Relaxed point defects in K2SiPdTe4 (I4/mcm)

Each is one defect in a periodic cell, named by the atoms that it adds and removes. Nearby atoms may have rearranged, and its site needn't be the most stable one. Unless it was free, the lattice is the bulk crystal's, which may come from another functional.

One interstitial Si atom (K16Pd8Si9Te32, charge +2), loosely relaxed in r2SCAN+rVV10:
65
Lattice="-8.2926 -8.2926 0 8.2926 -8.2926 0 0 0 14.5287" pbc="T T T"
Pd -0.011 -12.394 0.002
K 4.127 -12.311 0.007
K 0.143 -8.261 0.002
Pd -3.737 -8.228 0.001
K 7.779 -8.106 0.003
K 4.178 -4.255 0.001
Te -5.356 -7.059 1.841
Te -1.31 -13.668 1.92
Te 1.315 -11.127 1.929
Te 2.855 -6.96 1.894
Te -1.315 -5.417 1.854
Te 1.276 -2.792 1.907
Te -2.702 -9.668 1.995
Te 5.395 -9.593 1.951
K -0.039 -16.537 3.635
K 0.046 -8.222 3.645
Si 0.002 -12.404 3.66
K 4.124 -12.412 3.66
Si -4.106 -8.366 3.679
Si 4.125 -8.247 3.661
Si -0.047 -4.16 3.665
K 4.108 -4.179 3.658
Te -1.331 -11.09 5.34
Te -5.49 -9.612 5.346
Te -1.347 -2.82 5.343
Te 1.286 -13.717 5.383
Te 2.81 -9.553 5.362
Te -2.886 -6.977 5.372
Te 5.445 -6.95 5.371
Te 1.269 -5.435 5.388
K -0.038 -16.535 7.257
Pd -0.023 -12.4 7.267
K 4.092 -12.382 7.261
Pd -4.197 -8.285 7.262
K -0.028 -8.282 7.261
Pd 4.129 -8.242 7.257
K 4.161 -4.165 7.261
Pd -0.029 -4.106 7.255
Te 2.819 -9.545 9.139
Te -1.345 -2.803 9.134
Te 1.289 -13.706 9.189
Te -1.317 -11.087 9.166
Te -5.478 -9.624 9.151
Te -2.873 -6.987 9.18
Te 5.442 -6.965 9.182
Te 1.278 -5.424 9.16
Si -4.099 -8.401 10.841
Si -0.058 -4.126 10.835
Si -0.002 -12.373 10.887
K 4.125 -12.379 10.868
Si 4.119 -8.271 10.878
K 8.243 -8.266 10.885
K 0.043 -8.245 10.881
K 4.109 -4.168 10.872
Te -1.319 -13.671 12.595
Te 1.308 -11.111 12.638
Te -2.715 -9.681 12.571
Te 5.39 -9.604 12.605
Te -5.367 -7.067 12.643
Te 2.837 -6.959 12.614
Te -1.324 -5.396 12.628
Te 1.258 -2.778 12.635
Si -5.778 -9.264 14.483
Pd 4.124 -8.288 14.526
Pd -0.012 -4.092 14.522

One interstitial Si atom (K16Pd8Si9Te32, charge +1, atomic moments summing to 0.7 μB), relaxed in r2SCAN+rVV10:
65
Lattice="-8.2926 -8.2926 0 8.2926 -8.2926 0 0 0 14.5287" pbc="T T T"
Pd -0.039 -12.447 0.018
K 4.099 -12.376 0.046
Pd 4.116 -8.292 0.004
K 8.027 -8.289 0.036
Pd 0.002 -4.11 0.039
Si -5.187 -8.85 0.301
Te -2.853 -9.428 1.786
Te -1.394 -13.705 1.906
Te 1.239 -11.123 1.943
Te 5.379 -9.593 1.949
Te 2.835 -6.952 1.893
Te -1.317 -5.416 1.901
Te -5.742 -6.849 2.025
Te 1.254 -2.803 1.972
Si -4.231 -8.175 3.579
K -0.013 -8.241 3.645
K 4.103 -4.131 3.627
Si -0.082 -12.429 3.652
K 4.101 -12.375 3.662
Si 4.09 -8.254 3.656
K 8.144 -8.282 3.707
Si -0.056 -4.135 3.701
Te -5.469 -9.569 5.271
Te -2.897 -6.923 5.308
Te 1.225 -13.725 5.377
Te -1.37 -11.11 5.37
Te 2.776 -9.566 5.361
Te 5.385 -6.955 5.388
Te 1.258 -5.442 5.414
Te -1.379 -2.838 5.412
Pd -4.169 -8.273 7.189
Pd -0.056 -12.406 7.284
K 4.087 -12.416 7.275
K -0.044 -8.304 7.265
Pd 4.103 -8.283 7.271
K 8.237 -8.286 7.27
Pd -0.056 -4.151 7.304
K 4.12 -4.173 7.255
Te -5.479 -9.625 9.057
Te -2.855 -6.985 9.125
Te 1.278 -13.734 9.159
Te -1.35 -11.112 9.224
Te 2.826 -9.611 9.16
Te 5.446 -7.016 9.185
Te 1.268 -5.462 9.189
Te -1.333 -2.849 9.208
Si -4.102 -8.413 10.773
K 4.069 -4.211 10.843
Si -0.012 -12.446 10.894
K 4.143 -12.436 10.892
K 0.058 -8.26 10.878
Si 4.135 -8.324 10.891
Si -0.021 -4.16 10.921
K 0.009 -0.013 10.901
Te -2.665 -9.791 12.331
Te -1.313 -13.758 12.611
Te 1.301 -11.188 12.648
Te 5.403 -9.628 12.644
Te -5.305 -7.041 12.591
Te 2.849 -6.983 12.599
Te 1.28 -2.827 12.643
Te -1.321 -5.459 12.712
Pd -3.211 -7.844 14.114
K 0.22 -8.317 14.514
K 4.122 -4.153 14.494

Te in place of one K atom (K15Pd8Si8Te33, charge +1), relaxed in r2SCAN+rVV10:
64
Lattice="-8.2926 -8.2926 0 8.2926 -8.2926 0 0 0 14.5287" pbc="T T T"
Pd -4.272 -8.334 0.04
K -0.008 -8.299 0.041
K -4.164 -4.175 0.006
K 4.157 -4.169 0.007
Pd -0.051 -4.064 0.045
Pd 0.034 -12.551 0.056
Pd 4.226 -8.265 0.058
Te 1.32 -11.151 1.927
Te -2.882 -9.624 1.912
Te 2.854 -6.951 1.897
Te -1.345 -5.437 1.899
Te -1.228 -13.805 2.021
Te 5.482 -9.518 2.048
Te -5.53 -7.059 1.998
Te 1.203 -2.805 2.037
Te 8.264 -8.287 2.506
K -0.021 -8.289 3.624
Si 0.085 -12.428 3.731
Si -4.15 -8.37 3.708
Si 4.098 -8.183 3.73
K -4.168 -4.167 3.698
Si -0.11 -4.192 3.728
K 4.124 -4.149 3.695
Te -1.306 -11.124 5.359
Te -5.443 -9.644 5.414
Te 2.796 -9.577 5.358
Te -2.846 -7.015 5.371
Te 1.269 -5.49 5.381
Te -1.382 -2.89 5.431
Te 1.347 -13.715 5.452
Te 5.385 -6.926 5.455
K 8.26 -8.3 6.837
Pd 0.007 -12.39 7.303
Pd -4.104 -8.321 7.293
K -0.013 -8.305 7.305
Pd 4.073 -8.281 7.306
K -4.158 -4.158 7.318
Pd -0.026 -4.213 7.299
K 4.129 -4.145 7.317
Te 1.294 -13.718 9.201
Te -1.32 -11.114 9.2
Te -5.43 -9.607 9.166
Te 2.81 -9.629 9.197
Te -2.807 -6.995 9.204
Te 5.42 -7.014 9.204
Te 1.313 -5.49 9.216
Te -1.291 -2.884 9.182
K 0.001 -0.023 10.639
Si -0.014 -12.419 10.913
Si -4.133 -8.306 10.892
K -0.007 -8.321 10.948
Si 4.124 -8.333 10.913
K -4.14 -4.15 10.903
Si 0.011 -4.169 10.915
K 4.145 -4.147 10.904
Te -1.333 -13.732 12.619
Te -5.444 -6.978 12.589
Te 1.332 -2.886 12.646
Te 1.262 -11.17 12.708
Te -2.892 -9.575 12.697
Te 5.41 -9.64 12.655
Te 2.86 -7.032 12.673
Te -1.29 -5.438 12.672
K 0.007 -0.016 13.874

Te in place of one K atom (K15Pd8Si8Te33, charge +3), relaxed in r2SCAN+rVV10:
64
Lattice="-8.2926 -8.2926 0 8.2926 -8.2926 0 0 0 14.5287" pbc="T T T"
Pd 0.038 -12.6 0.018
Pd -4.317 -8.345 0.024
K -0.001 -8.286 0
Pd 4.29 -8.236 0.01
Pd -0.052 -3.985 0.02
Te 1.299 -11.179 1.905
Te -2.873 -9.583 1.912
Te 2.88 -6.986 1.882
Te -1.297 -5.415 1.881
Te -1.254 -13.886 1.956
Te 5.578 -9.539 1.959
Te -5.599 -7.04 1.952
Te 1.268 -2.715 1.975
Si 0.001 -12.459 3.628
Si -4.146 -8.27 3.628
K 0 -8.283 3.633
Si 4.156 -8.271 3.627
K -4.149 -4.152 3.627
Si 0.002 -4.16 3.628
K 4.155 -4.158 3.633
Te 0.018 -0.035 3.629
Te 1.259 -13.88 5.301
Te 2.875 -9.584 5.34
Te -5.574 -9.539 5.29
Te 5.596 -7.036 5.309
Te -1.259 -2.702 5.272
Te -1.296 -11.182 5.355
Te -2.877 -6.983 5.376
Te 1.296 -5.414 5.376
Pd -0.037 -12.606 7.243
Pd 4.314 -8.348 7.233
Pd -4.294 -8.232 7.244
Pd 0.052 -3.975 7.232
K 0.006 -16.564 7.331
K 4.124 -12.445 7.288
K 0.004 -8.287 7.251
K 4.151 -4.156 7.289
Te -1.234 -11.182 9.108
Te -5.483 -9.61 9.15
Te 2.899 -9.541 9.109
Te 1.253 -5.383 9.133
Te -1.319 -2.795 9.146
Te 1.331 -13.788 9.189
Te -2.883 -7.041 9.152
Te 5.494 -6.973 9.176
Si -0.002 -12.48 10.891
K -4.145 -12.425 10.894
K 4.143 -12.424 10.897
Si -4.199 -8.3 10.896
K -0.001 -8.31 10.894
Si 4.195 -8.302 10.888
Si -0.001 -4.078 10.889
K -0.002 -0.013 10.894
Te -1.329 -13.784 12.601
Te 5.48 -9.612 12.633
Te -5.5 -6.973 12.609
Te 2.88 -7.042 12.631
Te -1.263 -5.382 12.641
Te 1.317 -2.799 12.635
Te 1.234 -11.186 12.673
Te -2.907 -9.541 12.676
K -4.123 -12.45 14.497
K 4.143 -12.438 14.498
K 8.277 -8.279 14.454

Te in place of one K atom (K15Pd8Si8Te33, charge -1), loosely relaxed in r2SCAN+rVV10:
64
Lattice="-8.2926 -8.2926 0 8.2926 -8.2926 0 0 0 14.5287" pbc="T T T"
K -0.049 -8.301 0.001
Pd 0.004 -4.165 0.023
K 0.083 -16.468 0.204
Pd 4.312 -8.284 0.225
Te -1.375 -13.528 1.566
Te 1.381 -11.014 1.759
Te -5.344 -6.992 1.789
Te -2.832 -9.616 1.935
Te -1.319 -5.45 1.906
Te 2.888 -7.019 2.042
Te 1.26 -2.84 1.954
Te 5.628 -9.453 2.27
Si -0.057 -12.364 3.341
K 4.11 -12.438 3.619
Si -4.175 -8.279 3.607
K -0.01 -8.294 3.635
K 4.136 -4.167 3.634
Te -0.43 -16.095 3.674
Si -0.031 -4.16 3.661
Si 4.062 -8.262 3.91
Te 1.122 -13.945 4.996
Te -1.31 -11.195 5.2
Te -5.486 -9.568 5.322
Te -2.883 -6.99 5.361
Te 1.298 -5.472 5.368
Te -1.355 -2.978 5.438
Te 2.699 -9.689 5.495
Te 5.209 -6.938 5.695
Pd -0.041 -12.635 7.029
K 8.137 -8.415 7.095
Pd -4.15 -8.322 7.249
K -4.236 -12.327 7.267
K -0.008 -8.259 7.272
Pd -0.012 -4.264 7.314
K -4.183 -4.183 7.291
Pd 3.894 -8.34 7.479
Te -1.228 -11.195 8.929
Te 1.309 -13.877 8.986
Te -5.461 -9.618 9.152
Te -2.807 -7.04 9.162
Te 1.363 -5.505 9.245
Te -1.294 -2.894 9.179
Te 5.341 -7.091 9.315
Te 2.793 -9.731 9.417
Si 0.084 -12.451 10.69
Si -4.114 -8.355 10.875
K -0.008 -8.297 10.898
K -4.07 -4.247 10.897
Si 0.023 -4.17 10.916
K 4.16 -4.163 10.894
K -0.002 -0.025 10.899
Si 4.148 -8.41 11.098
Te 1.409 -11.105 12.376
Te -1.23 -13.652 12.472
Te -2.778 -9.678 12.561
Te -5.408 -7.041 12.592
Te -1.284 -5.486 12.627
Te 1.29 -2.843 12.651
Te 5.558 -9.625 12.826
Te 2.887 -7.079 12.838
Pd 0.027 -12.214 14.31
K 4.157 -12.421 14.498
Pd -4.027 -8.318 14.481
K 4.023 -4.066 14.521

Te in place of one K atom (K15Pd8Si8Te33, charge -3), relaxed in r2SCAN+rVV10:
64
Lattice="-8.2926 -8.2926 0 8.2926 -8.2926 0 0 0 14.5287" pbc="T T T"
K 3.986 -12.526 0.011
K -4.087 -12.422 0.012
Pd -4.039 -8.321 0.025
K -0.105 -0.116 0.236
Te -1.169 -13.69 1.828
Te 5.345 -9.73 1.829
Te -5.572 -7.209 1.941
Te 2.875 -7.012 1.898
Te -1.333 -5.495 1.877
Te 1.349 -2.97 1.914
Te 1.323 -11.032 1.957
Te -2.791 -9.642 1.955
Te -0.017 -16.307 3.63
Si -0.001 -12.389 3.642
Si 4.148 -8.401 3.603
K -0.023 -8.254 3.636
K -4.253 -4.262 3.622
K 4.244 -4.267 3.636
Si -0.004 -4.217 3.628
Si -4.182 -8.407 3.659
Te -1.351 -11.047 5.322
Te 2.763 -9.635 5.312
Te 5.536 -7.205 5.325
Te -1.362 -2.966 5.332
Te -5.384 -9.738 5.428
Te -2.91 -7.016 5.365
Te 1.313 -5.506 5.382
Te 1.185 -13.671 5.459
K -8.201 -8.373 7.027
Pd 4.013 -8.317 7.242
K -4.019 -12.517 7.258
K 4.081 -12.414 7.255
Pd -0.025 -12.208 7.3
Pd -4.103 -8.362 7.299
K -0.021 -8.302 7.272
Pd -0.023 -4.213 7.261
Te 5.419 -7.026 9.13
Te -1.294 -2.834 9.139
Te 1.244 -13.643 9.167
Te -5.445 -9.608 9.212
Te 2.727 -9.643 9.228
Te -2.859 -6.958 9.196
Te 1.331 -5.441 9.201
Te -1.397 -10.991 9.252
K -0.019 -16.511 10.897
K -4.122 -12.451 10.904
K 4.101 -12.452 10.887
Si -0.012 -12.304 10.905
Si -4.12 -8.305 10.937
Si 4.091 -8.299 10.857
K -0.016 -8.223 10.895
Si -0.013 -4.13 10.894
Te 1.375 -10.981 12.544
Te -1.269 -13.641 12.641
Te -2.754 -9.646 12.565
Te 5.411 -9.605 12.583
Te 2.823 -6.949 12.592
Te -1.359 -5.444 12.586
Te 1.277 -2.837 12.644
Te -5.447 -7.031 12.663
Pd 0.003 -12.2 14.507
Pd 4.064 -8.354 14.488
K -0.014 -8.304 14.525
Pd 0.004 -4.216 14.518

Te in place of one K atom (K15Pd8Si8Te33, charge +2, atomic moments summing to 0.7 μB), relaxed in r2SCAN+rVV10:
64
Lattice="-8.2926 -8.2926 0 8.2926 -8.2926 0 0 0 14.5287" pbc="T T T"
Pd 0.049 -12.586 0.068
Pd -4.363 -8.36 0.11
Te 5.394 -9.647 1.772
Te 2.852 -6.964 1.841
Te -1.302 -5.446 1.835
Te 1.304 -11.173 1.944
Te -2.866 -9.592 1.948
Te 1.34 -2.812 1.93
Te -1.185 -13.886 2.023
Te -5.657 -7.118 2.098
Si 4.148 -8.335 3.514
K -0.009 -8.279 3.63
K -4.142 -4.181 3.615
Si 0.028 -4.201 3.57
K 4.2 -4.211 3.64
Te 0.032 -0.098 3.582
Si 0.058 -12.455 3.713
Si -4.132 -8.349 3.73
Te 5.646 -7.141 5.194
Te -1.239 -2.685 5.16
Te 2.877 -9.584 5.286
Te -1.306 -11.151 5.374
Te -5.431 -9.661 5.429
Te -2.855 -6.982 5.415
Te 1.29 -5.435 5.36
Te 1.349 -13.712 5.465
Pd 4.33 -8.36 7.155
K -8.16 -8.23 7.247
Pd 0.045 -3.95 7.173
K -4.098 -12.472 7.292
Pd -0.014 -12.44 7.324
Pd -4.181 -8.268 7.326
K -0.039 -8.304 7.263
K -4.106 -4.122 7.287
Te 2.875 -9.521 9.03
Te 5.523 -6.972 9.092
Te 1.234 -5.358 9.084
Te -1.303 -2.743 9.094
Te 1.312 -13.708 9.24
Te -1.304 -11.126 9.216
Te -5.443 -9.589 9.219
Te -2.872 -6.98 9.247
Si 4.163 -8.255 10.795
Si -0.02 -4.054 10.842
K -0.016 -16.566 10.888
K -4.137 -12.422 10.896
K 4.1 -12.38 10.893
K -0.006 -8.299 10.899
Si -0.035 -12.443 10.956
Si -4.197 -8.262 10.971
Te 2.829 -6.975 12.511
Te 5.398 -9.585 12.551
Te -1.286 -5.372 12.585
Te 1.306 -2.801 12.599
Te -1.328 -13.79 12.661
Te 1.229 -11.152 12.719
Te -5.546 -6.984 12.688
Te -2.918 -9.511 12.757
Pd 4.131 -8.258 14.438
K -4.111 -12.472 14.504
K 8.187 -8.383 14.492
K 0.022 -8.266 14.521
K -4.192 -4.2 14.492
Pd -0.03 -4.032 14.503

Te in place of one K atom (K15Pd8Si8Te33, charge -2, atomic moments summing to 0.7 μB), loosely relaxed in r2SCAN+rVV10:
64
Lattice="-8.2926 -8.2926 0 8.2926 -8.2926 0 0 0 14.5287" pbc="T T T"
Pd 0.006 -4.179 0.018
K 0.066 -16.488 0.215
Pd 4.275 -8.3 0.201
Te -1.361 -13.549 1.592
Te 1.371 -11.015 1.779
Te -5.353 -6.982 1.804
Te -2.831 -9.619 1.933
Te -1.326 -5.45 1.906
Te 2.861 -7.001 2.044
Te 1.27 -2.86 1.952
Te 5.616 -9.467 2.24
Si -0.058 -12.369 3.375
K 4.107 -12.428 3.62
Si -4.174 -8.28 3.602
K -0.015 -8.289 3.634
K 4.147 -4.164 3.633
Te -0.377 -16.137 3.678
Si -0.033 -4.165 3.669
Si 4.07 -8.257 3.871
Te 1.128 -13.951 5.009
Te -1.307 -11.165 5.212
Te -5.468 -9.581 5.328
Te -2.881 -6.987 5.359
Te 1.308 -5.488 5.351
Te -1.368 -2.977 5.435
Te 2.71 -9.673 5.473
Te 5.236 -6.95 5.663
Pd -0.037 -12.602 7.057
K 8.155 -8.413 7.096
K 4.094 -12.472 7.292
K -4.214 -12.346 7.273
Pd -4.138 -8.325 7.251
K -0.013 -8.271 7.273
Pd -0.01 -4.259 7.308
Pd 3.904 -8.332 7.456
Te 1.317 -13.862 9.019
Te -1.264 -11.158 9
Te -5.457 -9.62 9.153
Te -2.807 -7.027 9.166
Te 1.359 -5.507 9.243
Te -1.3 -2.886 9.201
Te 5.353 -7.087 9.297
Te 2.783 -9.722 9.39
Si 0.074 -12.44 10.706
Si -4.114 -8.349 10.879
K -0.004 -8.295 10.897
K -4.087 -4.235 10.894
Si 0.02 -4.174 10.917
K 4.161 -4.175 10.897
K -0.001 -0.021 10.897
Si 4.139 -8.401 11.078
Te 1.407 -11.095 12.393
Te -1.23 -13.661 12.491
Te -2.773 -9.684 12.544
Te -5.409 -7.033 12.596
Te -1.297 -5.492 12.627
Te 1.295 -2.845 12.653
Te 5.549 -9.644 12.77
Te 2.864 -7.059 12.795
Pd 0.025 -12.217 14.329
K 4.152 -12.406 14.503
Pd -4.027 -8.316 14.482
K -0.041 -8.302 14.524
K 4.038 -4.092 14.518

Te in place of one K atom (K15Pd8Si8Te33, charge -4, atomic moments summing to 0.7 μB), relaxed in r2SCAN+rVV10:
64
Lattice="-8.2926 -8.2926 0 8.2926 -8.2926 0 0 0 14.5287" pbc="T T T"
K 4.002 -12.527 0.006
K -4.112 -12.415 0.01
Pd -4.039 -8.32 0.026
Pd 0.006 -4.218 -0.001
K -0.115 -0.142 0.249
Te -1.182 -13.681 1.833
Te 5.337 -9.75 1.834
Te 1.323 -11.028 1.946
Te -5.578 -7.217 1.945
Te 2.864 -7.004 1.929
Te -1.352 -5.512 1.902
Te 1.364 -2.968 1.927
Te -2.787 -9.646 1.954
Te -0.017 -16.312 3.632
Si -0.002 -12.378 3.64
Si 4.146 -8.409 3.6
K -0.021 -8.25 3.635
K -4.248 -4.262 3.62
K 4.233 -4.268 3.643
Si -0.008 -4.22 3.626
Si -4.178 -8.413 3.664
Te -1.347 -11.039 5.33
Te 2.758 -9.643 5.312
Te 5.543 -7.208 5.319
Te -2.896 -7.005 5.335
Te -1.374 -2.966 5.326
Te 1.193 -13.665 5.449
Te -5.373 -9.757 5.426
Te 1.322 -5.512 5.359
K 0.093 -0.121 7.012
Pd 4.011 -8.316 7.236
K -4.035 -12.529 7.263
K 4.108 -12.409 7.258
Pd -0.011 -12.203 7.3
Pd -4.102 -8.355 7.3
K -0.024 -8.271 7.273
Pd -0.03 -4.215 7.266
Te 5.418 -7.026 9.126
Te 1.255 -13.644 9.168
Te -5.454 -9.618 9.23
Te 2.725 -9.646 9.231
Te -2.85 -6.951 9.197
Te 1.336 -5.444 9.204
Te -1.315 -2.81 9.169
Te -1.398 -10.991 9.252
K -0.016 -16.512 10.897
K 4.117 -12.452 10.891
Si -0.01 -12.307 10.902
Si -4.119 -8.304 10.931
Si 4.092 -8.3 10.861
K -0.016 -8.213 10.896
K 4.156 -4.16 10.9
Si -0.013 -4.122 10.891
Te 1.376 -10.984 12.544
Te -1.274 -13.643 12.636
Te -2.752 -9.652 12.559
Te 5.427 -9.613 12.563
Te 2.819 -6.944 12.59
Te -1.358 -5.44 12.584
Te 1.291 -2.821 12.619
Te -5.442 -7.027 12.664
Pd -0.008 -12.198 14.505
Pd 4.063 -8.353 14.487
K -0.016 -8.269 14.52

Te in place of one Pd atom (K16Pd7Si8Te33, charge -2), relaxed in r2SCAN+rVV10:
64
Lattice="-8.2926 -8.2926 0 8.2926 -8.2926 0 0 0 14.5287" pbc="T T T"
K -4.082 -12.455 0.002
Pd -4.177 -8.265 -0.001
Pd 4.125 -8.278 0.002
Te -2.851 -9.57 1.925
Te 5.438 -9.594 1.923
Te 2.802 -6.958 1.929
Te -5.488 -6.938 1.926
Te -1.317 -5.446 1.909
Te 1.302 -2.83 1.908
Te -1.444 -13.873 2.186
Te 1.487 -10.952 2.151
Si 4.102 -8.291 3.634
Si -4.163 -8.245 3.634
Si -0.005 -4.143 3.632
Si 0.028 -12.392 3.659
K -0.03 -8.218 3.668
K -4.091 -4.145 3.667
K 4.092 -4.094 3.656
K 0.028 -0.039 3.663
Te -1.317 -11.082 5.346
Te -5.473 -9.575 5.344
Te 5.447 -6.977 5.324
Te 1.318 -5.452 5.34
Te -1.317 -2.811 5.34
Te 1.33 -13.725 5.357
Te 2.815 -9.589 5.378
Te -2.843 -6.953 5.362
Pd -0.018 -12.416 7.258
K 4.134 -12.403 7.262
Pd -4.158 -8.278 7.261
K 0.016 -8.283 7.266
Pd 4.128 -8.274 7.26
K 8.261 -8.272 7.258
K 4.131 -4.164 7.255
Pd -0.014 -4.133 7.256
Te 5.447 -6.962 9.147
Te 1.286 -13.766 9.157
Te -1.357 -11.117 9.17
Te -5.469 -9.599 9.165
Te 2.82 -9.588 9.197
Te -2.844 -6.989 9.182
Te 1.282 -5.449 9.182
Te -1.336 -2.819 9.182
Si -0.054 -12.463 10.854
Si -4.165 -8.298 10.899
Si 4.156 -8.263 10.887
K -0.05 -8.243 10.869
K -4.1 -4.175 10.854
Si -0.023 -4.125 10.898
K 4.066 -4.113 10.858
K -0.003 -0.051 10.854
Te 1.438 -11.004 12.333
Te -1.501 -13.912 12.365
Te -2.852 -9.604 12.619
Te 5.451 -9.59 12.6
Te -5.491 -6.963 12.59
Te 2.824 -6.959 12.601
Te -1.327 -5.453 12.615
Te 1.299 -2.823 12.617
K -0.031 -16.519 14.525
Te -0.003 -12.437 14.521
K 4.088 -12.415 14.526
K 0.024 -8.368 14.525
Pd -0.01 -4.139 14.522

Te in place of one Si atom (K16Pd8Si7Te33, charge +2), loosely relaxed in r2SCAN+rVV10:
64
Lattice="-8.2926 -8.2926 0 8.2926 -8.2926 0 0 0 14.5287" pbc="T T T"
Pd -4.183 -8.286 0.024
Te -1.362 -13.763 1.322
Te 1.439 -11.057 1.808
Te -2.845 -9.6 1.928
Te 5.449 -9.637 1.908
Te 2.847 -7.032 1.861
Te -1.302 -5.47 1.894
Te 1.296 -2.866 1.931
Te -5.474 -6.977 1.964
K -0.001 -16.577 3.631
Te -0.003 -12.617 3.63
K -0.003 -8.26 3.632
Si 4.151 -8.306 3.608
Si 0.001 -4.19 3.63
K 4.127 -4.202 3.566
Si -4.152 -8.307 3.657
K -4.126 -4.202 3.691
Te 2.841 -9.599 5.334
Te 5.478 -6.974 5.296
Te -1.3 -2.869 5.328
Te -5.452 -9.643 5.353
Te -2.847 -7.03 5.401
Te 1.307 -5.474 5.36
Te -1.426 -11.056 5.467
Te 1.357 -13.767 5.898
Pd 4.184 -8.286 7.232
Pd -4.139 -8.35 7.277
K 0.047 -8.195 7.303
Pd 0.015 -4.157 7.253
K 4.061 -4.235 7.293
K -3.983 -4.088 7.308
K -0.041 -0.16 7.285
Pd -0.21 -12.36 7.39
Te 2.88 -9.569 9.127
Te 1.214 -13.675 9.213
Te -5.463 -9.614 9.176
Te -2.877 -6.993 9.191
Te 5.487 -7.006 9.157
Te 1.317 -5.437 9.185
Te -1.281 -2.855 9.154
Te -1.421 -10.958 9.258
Si 0.002 -12.194 10.901
Si -4.179 -8.3 10.904
Si 4.181 -8.299 10.889
K -0.003 -8.178 10.895
K -4.128 -4.162 10.873
K 4.132 -4.164 10.915
Si 0.001 -4.14 10.894
K -0.001 -0.035 10.894
Te 1.427 -10.944 12.532
Te -1.206 -13.683 12.604
Te 5.468 -9.614 12.615
Te -5.491 -7.006 12.632
Te 2.874 -6.991 12.597
Te -1.318 -5.438 12.601
Te 1.285 -2.847 12.627
Te -2.874 -9.572 12.662
Pd 0.242 -12.356 14.408
Pd 4.136 -8.35 14.509
K -0.048 -8.2 14.487
K -4.057 -4.234 14.493
Pd -0.012 -4.153 14.526
K 3.972 -4.086 14.48
K 0.043 -0.162 14.502

Te in place of one Si atom (K16Pd8Si7Te33, charge +1, atomic moments summing to 0.6 μB), relaxed in r2SCAN+rVV10:
64
Lattice="-8.2926 -8.2926 0 8.2926 -8.2926 0 0 0 14.5287" pbc="T T T"
Pd -4.192 -8.26 0.006
Pd 4.148 -8.312 -0.001
Te -1.564 -13.855 1.395
Te 1.293 -11.171 1.791
Te -2.862 -9.583 1.896
Te 5.441 -9.632 1.919
Te -5.484 -6.966 1.946
Te 2.819 -7.038 1.886
Te -1.298 -5.453 1.893
Te 1.293 -2.851 1.925
Te 0.002 -12.817 3.629
Si -4.15 -8.299 3.639
K 0.001 -8.311 3.63
Si 4.151 -8.299 3.625
Si 0.001 -4.173 3.635
K 4.145 -4.173 3.583
K 0.001 -0.014 3.63
K -4.142 -4.173 3.674
Te -5.442 -9.637 5.341
Te 5.487 -6.963 5.315
Te -1.3 -2.843 5.333
Te 2.861 -9.587 5.366
Te -2.816 -7.036 5.373
Te 1.308 -5.461 5.366
Te -1.29 -11.174 5.468
Te 1.566 -13.855 5.866
Pd -4.147 -8.313 7.257
Pd 4.196 -8.262 7.252
K 0.054 -8.22 7.301
K 4.107 -4.178 7.277
K -3.963 -4.056 7.33
Pd 0.02 -4.13 7.252
K -0.022 -0.079 7.296
Pd 0.013 -12.414 7.389
Te 2.889 -9.555 9.141
Te -1.347 -11.035 9.196
Te -5.464 -9.579 9.163
Te -2.86 -6.982 9.173
Te 5.482 -6.961 9.175
Te 1.307 -5.427 9.186
Te -1.265 -2.823 9.16
Te 1.346 -13.702 9.275
K 0.001 -16.582 10.898
K -4.183 -12.396 10.883
K 4.185 -12.396 10.905
Si 0.001 -12.318 10.894
Si -4.173 -8.271 10.895
Si 4.174 -8.272 10.898
K -0.001 -8.242 10.894
Si 0 -4.126 10.901
Te -1.344 -13.7 12.514
Te 1.349 -11.036 12.592
Te -2.884 -9.556 12.649
Te 5.468 -9.581 12.627
Te -5.481 -6.957 12.615
Te 2.857 -6.98 12.615
Te -1.317 -5.436 12.604
Te 1.277 -2.815 12.629
Pd -0.009 -12.416 14.401
K -0.053 -8.221 14.488
K -4.105 -4.178 14.51
Pd -0.02 -4.129 14.521
K 3.966 -4.056 14.46
K 0.023 -0.078 14.491

K in place of one Te atom (K17Pd8Si8Te31, charge +1), loosely relaxed in r2SCAN+rVV10:
64
Lattice="-8.2926 -8.2926 0 8.2926 -8.2926 0 0 0 14.5287" pbc="T T T"
Pd 4.096 -8.33 0.009
Pd -0.185 -12.656 0.381
K 1.978 -10.425 1.809
Te -1.69 -14.144 1.932
Te 5.367 -9.697 1.93
Te -2.788 -9.551 1.923
Te 2.739 -7.056 1.906
Te -5.4 -6.938 1.889
Te -1.255 -5.389 1.895
Te 1.339 -2.812 1.884
Si -0.112 -12.597 3.103
Si 0.054 -4.099 3.639
K 4.113 -4.131 3.635
K 0.024 -0.034 3.637
Si 4.126 -8.292 3.658
Si -4.111 -8.243 3.652
K -0.106 -8.092 3.764
K -3.992 -4.26 3.752
Te 1.234 -13.667 5.114
Te -1.204 -11.2 5.054
Te -5.434 -9.575 5.338
Te 2.797 -9.62 5.337
Te 5.419 -7.005 5.383
Te 1.346 -5.397 5.382
Te -1.27 -2.806 5.355
Te -2.848 -6.981 5.452
Pd 0.035 -12.397 7.129
K 0.081 -16.479 7.24
K -4.032 -12.355 7.236
K 4.098 -12.445 7.288
Pd -4.156 -8.304 7.296
K -0.007 -8.325 7.291
Pd 4.114 -8.321 7.266
Pd 0.034 -4.105 7.257
Te 5.439 -7.008 9.143
Te -1.294 -2.798 9.127
Te 1.294 -13.662 9.198
Te -1.231 -11.135 9.158
Te -5.454 -9.61 9.181
Te 2.835 -9.607 9.187
Te -2.846 -7 9.214
Te 1.346 -5.429 9.156
Si 0.044 -4.08 10.829
K -0.01 -16.56 10.888
K -4.111 -12.438 10.885
K 4.102 -12.394 10.91
Si -4.153 -8.317 10.91
K 0.032 -8.349 10.913
Si 4.151 -8.296 10.892
Si 0.001 -12.411 11.016
Te -1.262 -5.394 12.53
Te -2.846 -9.608 12.645
Te 5.437 -9.585 12.65
Te -5.459 -6.993 12.612
Te 2.842 -6.994 12.618
Te 1.324 -2.815 12.602
Te -1.32 -13.747 12.727
Te 1.196 -11.234 13.04
K -0.193 -8.047 14.41
K -3.915 -4.327 14.406
Pd -4.112 -8.261 14.523
Pd 0.025 -4.113 14.495
K 4.101 -4.132 14.522
K 0.02 -0.045 14.52
